Relaxed crystal structures

SrTi2O4 (Cmcm), relaxed in HSE06:
{"group": "Cmcm", "cell": {"a": 3.182, "b": 10.048, "c": 10.202}, "sites": [["Sr", "4c", 0, 0.1135, 0.25], ["Ti", "8f", 0, 0.3669, 0.0656], ["O", "4a", 0, 0, 0], ["O", "4c", 0, 0.4246, 0.25], ["O", "8f", 0, 0.2688, 0.6008]]}

Mg2HfO4 (I4/mmm), relaxed in HSE06:
{"group": "I4/mmm", "cell": {"a": 4.14, "c": 9.241}, "sites": [["Hf", "2a", 0, 0, 0], ["Mg", "4d", 0, 0.5, 0.25], ["O", "4c", 0, 0.5, 0], ["O", "4e", 0, 0, 0.2253]]}

CaCr2O4 (Cmcm), relaxed in HSE06:
{"group": "Cmcm", "cell": {"a": 2.974, "b": 9.689, "c": 9.938}, "sites": [["Ca", "4c", 0, 0.1119, 0.25], ["Cr", "8f", 0, 0.3657, 0.0686], ["O", "4a", 0, 0, 0], ["O", "4c", 0, 0.4389, 0.25], ["O", "8f", 0, 0.2651, 0.6057]]}

SrSc2O4 (Cmcm), relaxed in HSE06:
{"group": "Cmcm", "cell": {"a": 3.176, "b": 10.443, "c": 10.584}, "sites": [["Sr", "4c", 0, 0.111, 0.25], ["Sc", "8f", 0, 0.3646, 0.0707], ["O", "4a", 0, 0, 0], ["O", "4c", 0, 0.4359, 0.25], ["O", "8f", 0, 0.2628, 0.604]]}

Be2SiO4 (Cc), relaxed in HSE06:
{"group": "Cc", "cell": {"a": 7.327, "b": 12.738, "c": 5.324, "beta": 90.18}, "sites": [["Si", "4a", 0.171, 0.0815, 0.451], ["Si", "4a", 0.83, 0.2547, 0.6525], ["Be", "4a", 0.202, 0.2895, 0.6572], ["Be", "4a", 0.9872, 0.463, 0.6559], ["Be", "4a", 0.7783, 0.0357, 0.4424], ["Be", "4a", 0.5322, 0.3747, 0.4383], ["O", "4a", 0.3495, 0.3031, 0.4259], ["O", "4a", 0.3669, 0.0244, 0.4292], ["O", "4a", 0.7835, 0.1746, 0.4279], ["O", "4a", 0.1523, 0.1595, 0.6906], ["O", "4a", 0.1867, 0.4986, 0.6898], ["O", "4a", 0.656, 0.3401, 0.6953], ["O", "4a", -0.0017, 0.3338, 0.6002], ["O", "4a", 0.0043, -0.0008, 0.4434]]}

BeB2O4 (Cc), relaxed in r2SCAN+U:
{"group": "Cc", "cell": {"a": 6.855, "b": 11.747, "c": 4.951, "beta": 89.28}, "sites": [["Be", "4a", 0.171, 0.0828, 0.451], ["Be", "4a", 0.8248, 0.258, 0.6572], ["B", "4a", 0.204, 0.2867, 0.6678], ["B", "4a", 0.9875, 0.462, 0.6625], ["B", "4a", 0.7985, 0.04, 0.4377], ["B", "4a", 0.536, 0.3664, 0.4607], ["O", "4a", 0.3506, 0.3011, 0.4499], ["O", "4a", 0.3893, 0.0206, 0.4336], ["O", "4a", 0.7857, 0.1635, 0.4185], ["O", "4a", 0.1532, 0.1657, 0.7122], ["O", "4a", 0.1903, 0.507, 0.6949], ["O", "4a", 0.6504, 0.3431, 0.6883], ["O", "4a", 0.0151, 0.3412, 0.6042], ["O", "4a", -0.0089, -0.0084, 0.4452]]}

BeB2O4 (Cc), relaxed in HSE06:
{"group": "Cc", "cell": {"a": 6.842, "b": 11.727, "c": 4.94, "beta": 89.26}, "sites": [["Be", "4a", 0.171, 0.0828, 0.451], ["Be", "4a", 0.825, 0.258, 0.6578], ["B", "4a", 0.204, 0.2869, 0.6687], ["B", "4a", 0.9878, 0.462, 0.6634], ["B", "4a", 0.7984, 0.0399, 0.4375], ["B", "4a", 0.5359, 0.3664, 0.4603], ["O", "4a", 0.3505, 0.3012, 0.4506], ["O", "4a", 0.3899, 0.0204, 0.434], ["O", "4a", 0.7859, 0.1633, 0.4188], ["O", "4a", 0.1528, 0.166, 0.7125], ["O", "4a", 0.1905, 0.5068, 0.6947], ["O", "4a", 0.6507, 0.3432, 0.6881], ["O", "4a", 0.0153, 0.3413, 0.6059], ["O", "4a", -0.0089, -0.0086, 0.4449]]}

BeB2O4 (Pc), relaxed in HSE06:
{"group": "Pn", "cell": {"a": 6.76, "b": 11.847, "c": 4.936, "beta": 89.34}, "sites": [["Be", "2a", 0.04, 0.8722, 0.45], ["Be", "2a", 0.8285, 0.4959, 0.6493], ["Be", "2a", 0.4807, 0.7881, 0.6524], ["Be", "2a", 0.7947, 0.7972, 0.9411], ["B", "2a", 0.2033, 0.0233, 0.159], ["B", "2a", 0.3266, 0.9872, 0.6654], ["B", "2a", 0.1868, 0.8279, 0.9503], ["B", "2a", 0.7054, 0.5394, 0.1534], ["B", "2a", 0.5431, 0.376, 0.4485], ["B", "2a", 0.6652, 0.338, 0.9302], ["B", "2a", 0.479, 0.7082, 0.1624], ["B", "2a", 0.7866, 0.7052, 0.443], ["O", "2a", 0.1687, 0.9022, 0.1831], ["O", "2a", 0.1753, 0.8996, 0.7049], ["O", "2a", 0.2792, 0.0635, 0.4298], ["O", "2a", 0.3429, 0.0491, 0.9303], ["O", "2a", 0.6592, 0.4135, 0.1863], ["O", "2a", 0.65, 0.4099, 0.6897], ["O", "2a", 0.7755, 0.5806, 0.4109], ["O", "2a", 0.856, 0.5594, 0.9372], ["O", "2a", 0.6782, 0.7534, 0.2085], ["O", "2a", 0.6964, 0.7444, 0.6829], ["O", "2a", 0.3594, 0.7177, 0.4166], ["O", "2a", 0.3767, 0.7685, 0.9452], ["O", "2a", -0.0017, 0.7388, 0.4407], ["O", "2a", 0.0215, 0.7463, 0.9428], ["O", "2a", 0.5093, 0.9247, 0.6087], ["O", "2a", 0.0129, 0.4118, 0.5899]]}
